Relaxed structures: P63/mmc Ti(0001) on Fm-3m Li3Sb(110)

16 cells of Ti(0001) on 4 of Li3Sb(110), with [14-50] along [1-1-2]; the film is strained by +3.4% and −2.1% in the plane and −0.8% along its normal. The learned potential PET-MAD placed the film on the substrate, for up to three pairs of terminations. DFT then relaxed up to 6 Å on each side of the interface, with the rest of the substrate held and the rest of the film rigid, and the same atoms of each slab alone.

The interface (Li120Sb40Ti80), relaxed in r2SCAN+rVV10:
240
Lattice="4.6144 6.5257 0 -13.8431 6.5257 0 0 0 46.08" pbc="T T F"
Li 0.006 1.407 6.908
Li -9.222 5.12 6.915
Li -4.608 5.12 6.915
Li 0.006 5.12 6.915
Li -9.223 7.933 6.908
Li -4.608 7.933 6.908
Li 0.006 7.933 6.908
Li -9.222 11.645 6.915
Sb -11.531 6.53 6.968
Sb -6.916 6.53 6.968
Sb -2.302 6.53 6.968
Sb 2.312 6.53 6.968
Li -6.914 3.261 7.238
Li -2.3 3.261 7.238
Li -11.529 9.786 7.238
Li -6.914 9.786 7.238
Sb -4.613 3.265 9.142
Sb 0.001 3.265 9.142
Sb -9.228 9.79 9.142
Sb -4.613 9.79 9.142
Li -9.232 6.526 9.25
Li -4.617 6.526 9.25
Li -0.003 6.526 9.25
Li 4.611 6.526 9.25
Li -2.306 1.572 9.268
Li -6.921 4.956 9.267
Li -2.307 4.956 9.267
Li 2.308 4.956 9.267
Li -11.535 8.098 9.268
Li -6.92 8.098 9.268
Li -2.306 8.098 9.268
Li -6.921 11.481 9.267
Li 0 1.631 11.534
Li -6.922 3.263 11.534
Li -2.307 3.263 11.534
Li 2.307 3.263 11.534
Li -9.229 4.894 11.534
Li -4.614 4.894 11.534
Li 0 4.894 11.534
Sb -11.536 6.526 11.534
Sb -6.921 6.526 11.534
Sb -2.307 6.526 11.534
Sb 2.307 6.526 11.534
Li -9.229 8.157 11.534
Li -4.614 8.157 11.534
Li 0 8.157 11.534
Li -6.922 9.789 11.534
Li -9.229 11.42 11.534
Li 0 0 13.841
Li -2.307 1.631 13.841
Sb -4.614 3.263 13.841
Sb 0 3.263 13.841
Li -6.922 4.894 13.841
Li -2.307 4.894 13.841
Li 2.307 4.894 13.841
Li -9.229 6.526 13.841
Li -4.614 6.526 13.841
Li 0 6.526 13.841
Li -11.536 8.157 13.841
Li -6.922 8.157 13.841
Li -2.307 8.157 13.841
Sb -9.229 9.789 13.841
Sb -4.614 9.789 13.841
Li -6.922 11.42 13.841
Li 0 1.631 16.148
Li -6.922 3.263 16.148
Li -2.307 3.263 16.148
Li 2.307 3.263 16.148
Li -9.229 4.894 16.148
Li -4.614 4.894 16.148
Li 0 4.894 16.148
Sb -11.536 6.526 16.148
Sb -6.921 6.526 16.148
Sb -2.307 6.526 16.148
Sb 2.307 6.526 16.148
Li -9.229 8.157 16.148
Li -4.614 8.157 16.148
Li 0 8.157 16.148
Li -6.922 9.789 16.148
Li -9.229 11.42 16.148
Li 0 0 18.455
Li -2.307 1.631 18.455
Sb -4.614 3.263 18.455
Sb 0 3.263 18.455
Li -6.922 4.894 18.455
Li -2.307 4.894 18.455
Li 2.307 4.894 18.455
Li -9.229 6.526 18.455
Li -4.614 6.526 18.455
Li 0 6.526 18.455
Li -11.536 8.157 18.455
Li -6.922 8.157 18.455
Li -2.307 8.157 18.455
Sb -9.229 9.789 18.455
Sb -4.614 9.789 18.455
Li -6.922 11.42 18.455
Li 0 1.631 20.762
Li -6.922 3.263 20.762
Li -2.307 3.263 20.762
Li 2.307 3.263 20.762
Li -9.229 4.894 20.762
Li -4.614 4.894 20.762
Li 0 4.894 20.762
Sb -11.536 6.526 20.762
Sb -6.921 6.526 20.762
Sb -2.307 6.526 20.762
Sb 2.307 6.526 20.762
Li -9.229 8.157 20.762
Li -4.614 8.157 20.762
Li 0 8.157 20.762
Li -6.922 9.789 20.762
Li -9.229 11.42 20.762
Li 0 0 23.069
Li -2.307 1.631 23.069
Sb -4.614 3.263 23.069
Sb 0 3.263 23.069
Li -6.922 4.894 23.069
Li -2.307 4.894 23.069
Li 2.307 4.894 23.069
Li -9.229 6.526 23.069
Li -4.614 6.526 23.069
Li 0 6.526 23.069
Li -11.536 8.157 23.069
Li -6.922 8.157 23.069
Li -2.307 8.157 23.069
Sb -9.229 9.789 23.069
Sb -4.614 9.789 23.069
Li -6.922 11.42 23.069
Li -6.939 9.787 25.206
Sb -11.566 6.5 25.329
Li -9.248 8.17 25.328
Li -11.55 9.761 25.261
Li -9.257 11.37 25.321
Li -0.079 1.57 25.387
Li -0.065 4.835 25.352
Li -9.173 4.965 25.394
Li -4.598 4.953 25.396
Sb 2.245 6.423 25.361
Sb -2.302 6.545 25.366
Sb -6.862 6.65 25.356
Li -0.004 8.137 25.382
Li -4.545 8.244 25.359
Li -2.36 3.242 25.475
Li -6.869 3.338 25.471
Li -0.041 6.383 27.644
Li -9.137 6.869 27.648
Li -11.841 8.036 27.623
Li -6.717 11.433 27.624
Li -9.41 12.664 27.616
Li -2.421 1.327 27.665
Sb -0.342 3.162 27.746
Li 2.11 4.678 27.676
Li -2.474 5.017 27.68
Li -6.779 5.275 27.674
Li -4.534 6.751 27.683
Li -2.105 8.108 27.677
Li -6.755 8.377 27.703
Sb -9.321 9.729 27.698
Sb -4.584 3.287 27.784
Sb -4.253 9.981 27.767
Ti -2.207 2.772 30.04
Ti -6.92 3.798 30.016
Ti -4.204 4.871 30.145
Ti -10.117 11.033 30.134
Ti -0.093 0.837 30.152
Ti 0.941 3.616 30.201
Ti -1.217 5.563 30.219
Ti -9.033 5.755 30.184
Ti -3.26 7.536 30.23
Ti -10.946 8.011 30.228
Ti -0.374 8.281 30.167
Ti -8.158 8.716 30.188
Ti -5.439 9.443 30.246
Ti 1.706 6.405 30.265
Ti -6.277 6.712 30.29
Ti -7.332 11.768 30.27
Ti -0.459 2.448 32.315
Ti -5.331 3.588 32.322
Ti -2.46 4.416 32.346
Ti -3.563 9.322 32.331
Ti -3.239 1.622 32.368
Ti 0.458 5.262 32.417
Ti -7.366 5.51 32.406
Ti 3.42 6.065 32.414
Ti -4.455 6.486 32.423
Ti -12.266 6.95 32.392
Ti -1.556 7.259 32.425
Ti -9.329 7.58 32.394
Ti -11.288 9.76 32.383
Ti -8.513 10.473 32.358
Ti -5.636 11.313 32.402
Ti -6.525 8.451 32.492
Ti -0.092 0.655 34.709
Ti -2.11 2.694 34.709
Ti 0.774 3.51 34.709
Ti -7.013 3.918 34.709
Ti -4.129 4.733 34.709
Ti -1.245 5.549 34.709
Ti -9.032 5.957 34.709
Ti 1.639 6.365 34.709
Ti -6.148 6.773 34.709
Ti -3.264 7.588 34.709
Ti -11.051 7.996 34.709
Ti -0.38 8.404 34.709
Ti -8.167 8.812 34.709
Ti -5.283 9.628 34.709
Ti -10.185 10.851 34.709
Ti -7.302 11.667 34.709
Ti -3.269 1.575 37.051
Ti -0.385 2.391 37.051
Ti -5.288 3.614 37.051
Ti -2.404 4.43 37.051
Ti -10.191 4.838 37.051
Ti 0.48 5.246 37.051
Ti -7.307 5.654 37.051
Ti 3.364 6.061 37.051
Ti -4.423 6.469 37.051
Ti -12.21 6.877 37.051
Ti -1.539 7.285 37.051
Ti -9.326 7.693 37.051
Ti -6.442 8.508 37.051
Ti -3.558 9.324 37.051
Ti -11.345 9.732 37.051
Ti -8.461 10.548 37.051
Ti -0.066 0.685 39.209
Ti -2.085 2.725 39.209
Ti 0.799 3.541 39.209
Ti -6.987 3.948 39.209
Ti -4.103 4.764 39.209
Ti -1.219 5.58 39.209
Ti -9.006 5.988 39.209
Ti 1.665 6.396 39.209
Ti -6.122 6.803 39.209
Ti -3.238 7.619 39.209
Ti -11.025 8.027 39.209
Ti -0.354 8.435 39.209
Ti -8.141 8.843 39.209
Ti -5.257 9.658 39.209
Ti -10.16 10.882 39.209
Ti -7.276 11.698 39.209

The strained slab of P63/mmc Ti(0001) alone (Ti80), relaxed in r2SCAN+rVV10:
80
Lattice="4.6144 6.5257 0 -13.8431 6.5257 0 0 0 22.4" pbc="T T F"
Ti -0.114 0.696 6.708
Ti -2.132 2.737 6.704
Ti 0.752 3.553 6.707
Ti -7.035 3.961 6.704
Ti -4.152 4.775 6.708
Ti -1.266 5.591 6.707
Ti -9.054 5.999 6.707
Ti 1.617 6.409 6.704
Ti -6.17 6.814 6.706
Ti -3.286 7.631 6.705
Ti -11.073 8.038 6.705
Ti -0.403 8.446 6.709
Ti -8.19 8.854 6.707
Ti -5.305 9.668 6.709
Ti -10.207 10.893 6.708
Ti -7.324 11.709 6.703
Ti -3.29 1.605 8.855
Ti -0.408 2.421 8.856
Ti -5.311 3.644 8.857
Ti -2.426 4.457 8.856
Ti -10.214 4.867 8.856
Ti 0.459 5.277 8.855
Ti -7.328 5.682 8.856
Ti 3.34 6.09 8.857
Ti -4.444 6.5 8.855
Ti -12.231 6.905 8.856
Ti -1.563 7.312 8.857
Ti -9.348 7.723 8.856
Ti -6.465 8.536 8.857
Ti -3.578 9.354 8.855
Ti -11.367 9.759 8.856
Ti -8.48 10.579 8.855
Ti -0.121 0.671 11.2
Ti -2.14 2.711 11.2
Ti 0.744 3.526 11.2
Ti -7.043 3.934 11.2
Ti -4.159 4.75 11.2
Ti -1.275 5.566 11.2
Ti -9.062 5.973 11.2
Ti 1.609 6.381 11.2
Ti -6.178 6.789 11.2
Ti -3.294 7.605 11.2
Ti -11.08 8.013 11.2
Ti -0.41 8.421 11.2
Ti -8.197 8.829 11.2
Ti -5.313 9.644 11.2
Ti -10.215 10.868 11.2
Ti -7.331 11.683 11.2
Ti -3.299 1.592 13.542
Ti -0.415 2.407 13.542
Ti -5.318 3.631 13.542
Ti -2.434 4.447 13.542
Ti -10.221 4.854 13.542
Ti 0.45 5.262 13.542
Ti -7.337 5.67 13.542
Ti 3.334 6.078 13.542
Ti -4.453 6.486 13.542
Ti -12.24 6.894 13.542
Ti -1.569 7.301 13.542
Ti -9.355 7.709 13.542
Ti -6.472 8.525 13.542
Ti -3.588 9.341 13.542
Ti -11.374 9.749 13.542
Ti -8.49 10.564 13.542
Ti -0.096 0.702 15.7
Ti -2.114 2.741 15.7
Ti 0.77 3.557 15.7
Ti -7.017 3.965 15.7
Ti -4.133 4.781 15.7
Ti -1.249 5.596 15.7
Ti -9.036 6.004 15.7
Ti 1.635 6.412 15.7
Ti -6.152 6.82 15.7
Ti -3.268 7.636 15.7
Ti -11.055 8.043 15.7
Ti -0.384 8.451 15.7
Ti -8.171 8.859 15.7
Ti -5.287 9.675 15.7
Ti -10.19 10.899 15.7
Ti -7.306 11.714 15.7
